Relaxed structures from a DFT study of Si3Ge (P-4m2) with P on 1.56% of the Ge sites (1.9×10²⁰ cm⁻³); ordered alloy, periodic array of neutral dopants, at the undoped r2SCAN lattice

They can include metastable forms, forms that only their symmetry keeps from distorting, and reference structures, such as a clean host or a free molecule. Many lattices were held, and may come from another functional.

A doped cell (63 Ge, 1 P and 192 Si atoms), relaxed in r2SCAN on the undoped crystal's lattice:
256
Lattice="0 15.5421 10.9852 15.5421 0 -10.9852 0 15.5421 -10.9852" pbc="T T T"
Si 13.595 13.621 -19.237
Si 13.597 15.542 -17.874
Ge 11.662 11.665 -16.488
Ge 11.652 15.542 -16.473
Si 11.662 9.717 -15.08
Si 7.768 13.6 -15.073
Si 11.657 13.599 -15.072
Si 7.768 17.484 -15.073
Si 11.657 17.485 -15.072
Si 11.662 21.367 -15.08
Si 13.599 5.835 -13.736
Si 9.717 9.717 -13.736
Si 13.601 9.716 -13.733
Si 5.824 13.599 -13.729
Si 9.711 13.598 -13.732
Si 13.599 13.6 -13.73
Si 9.711 17.486 -13.732
Si 13.599 17.484 -13.73
Si 13.601 21.368 -13.733
Si 13.598 7.773 -12.39
Si 9.715 11.656 -12.39
Si 13.599 11.656 -12.389
Si 5.81 15.542 -12.393
Si 9.704 15.542 -12.391
Si 13.596 15.542 -12.388
Si 9.715 19.428 -12.39
Si 13.599 19.428 -12.389
Si 13.598 23.311 -12.39
Ge 11.653 3.889 -10.985
Ge 7.771 7.771 -10.985
Ge 11.656 7.773 -10.986
Ge 3.889 11.653 -10.985
Ge 7.773 11.656 -10.985
Ge 11.657 11.657 -10.985
Ge 3.869 15.542 -10.967
Ge 7.758 15.542 -10.982
Ge 11.649 15.542 -10.985
Ge 7.773 19.428 -10.985
Ge 11.657 19.428 -10.985
Ge 11.656 23.311 -10.986
Si 11.648 1.949 -9.579
Si 7.769 5.827 -9.579
Si 11.655 5.831 -9.581
Si 3.887 9.711 -9.581
Si 7.773 9.715 -9.579
Si 11.656 9.715 -9.581
Si 0 13.637 -9.609
Si 3.894 13.593 -9.579
Si 7.773 13.598 -9.581
Si 11.656 13.599 -9.582
Si 0 17.447 -9.609
Si 3.894 17.491 -9.579
Si 7.773 17.486 -9.581
Si 11.656 17.485 -9.582
Si 3.887 21.373 -9.581
Si 7.773 21.37 -9.579
Si 11.656 21.37 -9.581
Si 7.769 25.257 -9.579
Si 11.655 25.253 -9.581
Si 11.648 29.136 -9.579
Si 13.595 1.921 -8.252
Si 1.947 13.621 -8.252
Si 1.947 17.463 -8.252
Si 9.707 1.944 -8.234
Si 5.825 5.825 -8.235
Si 9.712 5.829 -8.239
Si 13.599 5.824 -8.241
Si 1.943 9.718 -8.241
Si 5.83 9.713 -8.239
Si 9.717 9.717 -8.235
Si 13.598 9.711 -8.239
Si 5.835 13.599 -8.234
Si 9.716 13.601 -8.237
Si 13.6 13.599 -8.241
Si 5.835 17.486 -8.234
Si 9.716 17.484 -8.237
Si 13.6 17.485 -8.241
Si 5.83 21.371 -8.239
Si 9.717 21.367 -8.235
Si 13.598 21.373 -8.239
Si 9.712 25.255 -8.239
Si 13.599 25.26 -8.241
Si 9.712 3.887 -6.897
Si 13.612 3.877 -6.911
Si 5.829 7.77 -6.897
Si 9.713 7.772 -6.897
Si 13.6 7.768 -6.898
Si 1.93 11.665 -6.911
Si 5.83 11.655 -6.897
Si 9.717 11.662 -6.89
Si 13.599 11.657 -6.899
Si 1.945 15.542 -6.889
Si 5.83 15.542 -6.895
Si 9.715 15.542 -6.895
Si 13.6 15.542 -6.899
Si 1.93 19.419 -6.911
Si 5.83 19.43 -6.897
Si 9.717 19.422 -6.89
Si 13.599 19.428 -6.899
Si 5.829 23.314 -6.897
Si 9.713 23.312 -6.897
Si 13.6 23.316 -6.898
Si 9.712 27.197 -6.897
Si 13.612 27.207 -6.911
Ge 7.769 0 -5.491
Ge 3.877 3.88 -5.483
Ge 7.77 3.886 -5.49
Ge 11.662 3.877 -5.502
Ge 0 7.773 -5.495
Ge 3.886 7.772 -5.495
Ge 7.771 7.771 -5.493
Ge 11.657 7.77 -5.495
Ge 0 11.66 -5.493
Ge 3.88 11.665 -5.502
Ge 7.772 11.657 -5.49
Ge 11.665 11.662 -5.483
Ge 0 15.542 -5.49
Ge 3.89 15.542 -5.488
Ge 7.773 15.542 -5.491
Ge 11.66 15.542 -5.492
Ge 0 19.424 -5.493
Ge 3.88 19.419 -5.502
Ge 7.772 19.428 -5.49
Ge 11.665 19.422 -5.483
Ge 3.886 23.312 -5.495
Ge 7.771 23.313 -5.493
Ge 11.657 23.314 -5.495
Ge 7.77 27.199 -5.49
Si 3.877 1.93 -4.075
Si 0 5.83 -4.09
Si 3.887 5.83 -4.089
Si 7.772 5.829 -4.088
Si 0 9.715 -4.091
Si 3.88 9.717 -4.095
Si 7.77 9.713 -4.088
Si 11.655 9.712 -4.089
Si 0 13.6 -4.086
Si 3.886 13.599 -4.086
Si 7.774 13.6 -4.088
Si 11.665 13.612 -4.075
Si 0 17.484 -4.086
Si 3.886 17.485 -4.086
Si 7.774 17.484 -4.088
Si 11.665 17.472 -4.075
Si 0 21.369 -4.091
Si 3.88 21.367 -4.095
Si 7.77 21.371 -4.088
Si 11.655 21.372 -4.089
Si 0 25.254 -4.09
Si 3.887 25.254 -4.089
Si 7.772 25.255 -4.088
Si 3.877 29.154 -4.075
Si 1.944 5.835 -2.751
Si 9.717 5.825 -2.75
Si 5.825 9.717 -2.75
Si 13.599 9.707 -2.751
Si 5.825 21.367 -2.75
Si 1.944 25.249 -2.751
Si 1.921 1.947 -2.734
Si 5.824 1.943 -2.744
Si 5.829 5.83 -2.746
Si 1.941 9.716 -2.748
Si 9.713 9.712 -2.746
Si 1.943 13.6 -2.745
Si 5.831 13.598 -2.747
Si 9.718 13.599 -2.744
Si 13.621 13.595 -2.734
Si 1.943 17.484 -2.745
Si 5.831 17.486 -2.747
Si 9.718 17.485 -2.744
Si 13.621 17.489 -2.734
Si 1.941 21.368 -2.748
Si 9.713 21.372 -2.746
Si 5.829 25.255 -2.746
Si 1.949 3.894 -1.407
Si 5.831 3.887 -1.404
Si 1.944 7.773 -1.405
Si 5.827 7.773 -1.406
Si 9.715 7.769 -1.406
Si 13.593 11.648 -1.407
Si 1.943 11.656 -1.404
Si 5.827 11.656 -1.405
Si 9.711 11.655 -1.404
Si 1.946 15.542 -1.403
Si 5.838 15.542 -1.406
Si 9.732 15.542 -1.407
Si 13.637 15.542 -1.376
Si 1.943 19.428 -1.404
Si 5.827 19.428 -1.405
Si 9.711 19.429 -1.404
Si 13.593 19.436 -1.407
Si 1.944 23.311 -1.405
Si 5.827 23.311 -1.406
Si 9.715 23.315 -1.406
Si 1.949 27.19 -1.407
Si 5.831 27.197 -1.404
P 0 0 0
Ge 0 3.869 -0.019
Ge 3.889 3.889 0
Ge 0 7.758 -0.003
Ge 3.886 7.773 -0.001
Ge 7.771 7.771 0
Ge 0 11.649 0
Ge 3.885 11.657 0
Ge 7.769 11.656 0.001
Ge 11.653 11.653 0
Ge 0 15.542 0
Ge 3.893 15.542 0
Ge 7.784 15.542 0.003
Ge 11.673 15.542 0.019
Ge 0 19.435 0
Ge 3.885 19.427 0
Ge 7.769 19.428 0.001
Ge 0 23.326 -0.003
Ge 3.886 23.311 -0.001
Ge 0 27.215 -0.019
Si 0 5.81 1.407
Si 0 9.704 1.406
Si 3.886 9.715 1.405
Si 0 13.596 1.403
Si 3.886 13.599 1.404
Si 7.769 13.598 1.405
Si 0 17.488 1.403
Si 3.886 17.485 1.404
Si 7.769 17.486 1.405
Si 0 21.38 1.406
Si 3.886 21.37 1.405
Si 0 25.274 1.407
Si 1.943 5.824 2.744
Si 1.944 9.711 2.747
Si 1.942 13.599 2.745
Si 5.826 13.601 2.748
Si 1.942 17.485 2.745
Si 5.826 17.484 2.748
Si 1.944 21.373 2.747
Si 5.825 9.717 2.75
Si 9.707 13.599 2.751
Si 1.942 7.768 4.088
Si 1.943 11.657 4.086
Si 5.825 11.662 4.095
Si 1.942 15.542 4.086
Si 5.827 15.542 4.091
Si 9.712 15.542 4.09
Si 1.943 19.428 4.086
Si 5.825 19.422 4.095
Si 1.942 23.316 4.088
Ge 0 7.769 5.491
Ge 0 11.652 5.488
Ge 3.877 11.662 5.502
Ge 0 15.542 5.49
Ge 3.882 15.542 5.493
Ge 0 19.432 5.488
Si 0 13.597 6.889
Si 0 17.487 6.889
Si 1.921 13.595 8.252
Si 1.905 15.542 9.609
